Relaxed crystal structures

Ba5Nb2O9(O2) (C2/c), relaxed in r2SCAN:
{"group": "C2/c", "cell": {"a": 6.077, "b": 10.46, "c": 18.371, "beta": 91.43}, "sites": [["Ba", "4e", 0, 0.163, 0.25], ["Ba", "8f", 0.0027, 0.4992, 0.3608], ["Ba", "8f", 0.0112, 0.1641, 0.4774], ["Nb", "8f", 0.0063, 0.1672, 0.6699], ["O", "4e", 0, 0.6853, 0.25], ["O", "8f", 0.027, 0.0064, 0.6235], ["O", "8f", 0.1056, 0.4635, 0.5009], ["O", "8f", 0.208, 0.2436, 0.8928], ["O", "8f", 0.2201, 0.0964, 0.7572], ["O", "8f", 0.2413, 0.2563, 0.3722]]}

BaMg2N2 (P-3m1), relaxed in r2SCAN:
{"group": "P-3m1", "cell": {"a": 3.679, "c": 6.702}, "sites": [["Ba", "1a", 0, 0, 0], ["Mg", "2d", "1/3", "2/3", 0.6226], ["N", "2d", "1/3", "2/3", 0.2942]]}

BaBe2N2 (I4/mcm), relaxed in r2SCAN:
{"group": "I4/mcm", "cell": {"a": 5.645, "c": 8.434}, "sites": [["Ba", "4a", 0, 0, 0.25], ["Be", "8h", 0.1283, 0.6283, 0], ["N", "8h", 0.3337, 0.8337, 0]]}

Ba3Lu2O5Cl2 (I4/mmm), relaxed in r2SCAN:
{"group": "I4/mmm", "cell": {"a": 4.354, "c": 24.759}, "sites": [["Ba", "2b", 0, 0, 0.5], ["Ba", "4e", 0, 0, 0.3392], ["Lu", "4e", 0, 0, 0.0838], ["O", "2a", 0, 0, 0], ["O", "8g", 0, 0.5, 0.0946], ["Cl", "4e", 0, 0, 0.2041]]}

Ba2CaH6 (Fm-3m), relaxed in r2SCAN:
{"group": "Fm-3m", "cell": {"a": 8.503}, "sites": [["Ba", "8c", 0.25, 0.25, 0.25], ["Ca", "4a", 0, 0, 0], ["H", "24e", 0.2537, 0, 0]]}

KLiBaCaH6 (F-43m), relaxed in r2SCAN:
{"group": "F-43m", "cell": {"a": 8.436}, "sites": [["Ba", "4c", 0.25, 0.25, 0.25], ["K", "4d", 0.75, 0.75, 0.75], ["Ca", "4a", 0, 0, 0], ["Li", "4b", 0.5, 0.5, 0.5], ["H", "24f", 0.2604, 0, 0]]}

Cs2BaCaH6 (Fm-3m), relaxed in r2SCAN:
{"group": "Fm-3m", "cell": {"a": 9.736}, "sites": [["Cs", "8c", 0.25, 0.25, 0.25], ["Ba", "4a", 0, 0, 0], ["Ca", "4b", 0.5, 0.5, 0.5], ["H", "24e", 0.2663, 0, 0]]}

Rb2Ba2Ca3H12 (R-3), relaxed in r2SCAN:
{"group": "R-3", "cell": {"a": 6.361, "c": 28.386}, "sites": [["Ca", "3a", 0, 0, 0], ["Ca", "6c", 0, 0, 0.4285], ["Rb", "6c", 0, 0, 0.2858], ["Ba", "6c", 0, 0, 0.1338], ["H", "18f", 0.1898, 0.3222, 0.0491], ["H", "18f", 0.4357, 0.0228, 0.1294]]}

Cs2Ba2Ca3H8S2 (I4/mmm), relaxed in r2SCAN:
{"group": "I4/mmm", "cell": {"a": 4.554, "c": 35.041}, "sites": [["Ca", "2a", 0, 0, 0], ["Ca", "4e", 0, 0, 0.1325], ["Cs", "4e", 0, 0, 0.434], ["Ba", "4e", 0, 0, 0.2988], ["S", "4e", 0, 0, 0.2102], ["H", "4c", 0, 0.5, 0], ["H", "4e", 0, 0, 0.0659], ["H", "8g", 0, 0.5, 0.1339]]}

CsBaCaH3S (P4/nmm), relaxed in r2SCAN:
{"group": "P4/nmm", "origin": 2, "cell": {"a": 4.542, "c": 16.078}, "sites": [["Ca", "2c", 0.25, 0.25, 0.2432], ["Cs", "2c", 0.25, 0.25, 0.9014], ["Ba", "2c", 0.25, 0.25, 0.6062], ["S", "2c", 0.25, 0.25, 0.413], ["H", "2c", 0.25, 0.25, 0.0989], ["H", "4f", 0.75, 0.25, 0.2458]]}

Ba3CaH2S3 (P4/mmm), relaxed in r2SCAN:
{"group": "P4/mmm", "cell": {"a": 4.524, "c": 11.672}, "sites": [["Ca", "1a", 0, 0, 0], ["H", "2f", 0, 0.5, 0], ["S", "2g", 0, 0, 0.2346], ["Ba", "2h", 0.5, 0.5, 0.2173], ["Ba", "1b", 0, 0, 0.5], ["S", "1d", 0.5, 0.5, 0.5]]}

CsBaCaH3S (P4/nmm), relaxed in HSEsol:
{"group": "P4/nmm", "origin": 2, "cell": {"a": 4.489, "c": 15.837}, "sites": [["Ca", "2c", 0.25, 0.25, 0.2428], ["Cs", "2c", 0.25, 0.25, 0.9011], ["Ba", "2c", 0.25, 0.25, 0.6066], ["S", "2c", 0.25, 0.25, 0.4133], ["H", "2c", 0.25, 0.25, 0.0973], ["H", "4f", 0.75, 0.25, 0.246]]}

RbBaCaH3S (P4/nmm), relaxed in r2SCAN:
{"group": "P4/nmm", "origin": 2, "cell": {"a": 4.513, "c": 15.658}, "sites": [["Ca", "2c", 0.25, 0.25, 0.2355], ["Rb", "2c", 0.25, 0.25, 0.9033], ["Ba", "2c", 0.25, 0.25, 0.6093], ["S", "2c", 0.25, 0.25, 0.4103], ["H", "2c", 0.25, 0.25, 0.0882], ["H", "4f", 0.75, 0.25, 0.2379]]}

CsBaCaH3S (I4mm), relaxed in r2SCAN:
{"group": "I4mm", "cell": {"a": 4.459, "c": 17.661}, "sites": [["Ca", "2a", 0, 0, 0], ["S", "2a", 0, 0, 0.1593], ["Ba", "2a", 0, 0, 0.6274], ["Cs", "2a", 0, 0, 0.3523], ["H", "2a", 0, 0, 0.8722], ["H", "4b", 0, 0.5, 0.0131]]}

CsBaCaH3S (P4/nmm), relaxed in r2SCAN:
{"group": "P4/nmm", "origin": 2, "cell": {"a": 4.573, "c": 16.842}, "sites": [["Ca", "2c", 0.25, 0.25, 0.2607], ["Cs", "2c", 0.25, 0.25, 0.9072], ["Ba", "2c", 0.25, 0.25, 0.6032], ["S", "2c", 0.25, 0.25, 0.4185], ["H", "2a", 0.75, 0.25, 0], ["H", "4f", 0.75, 0.25, 0.2631]]}
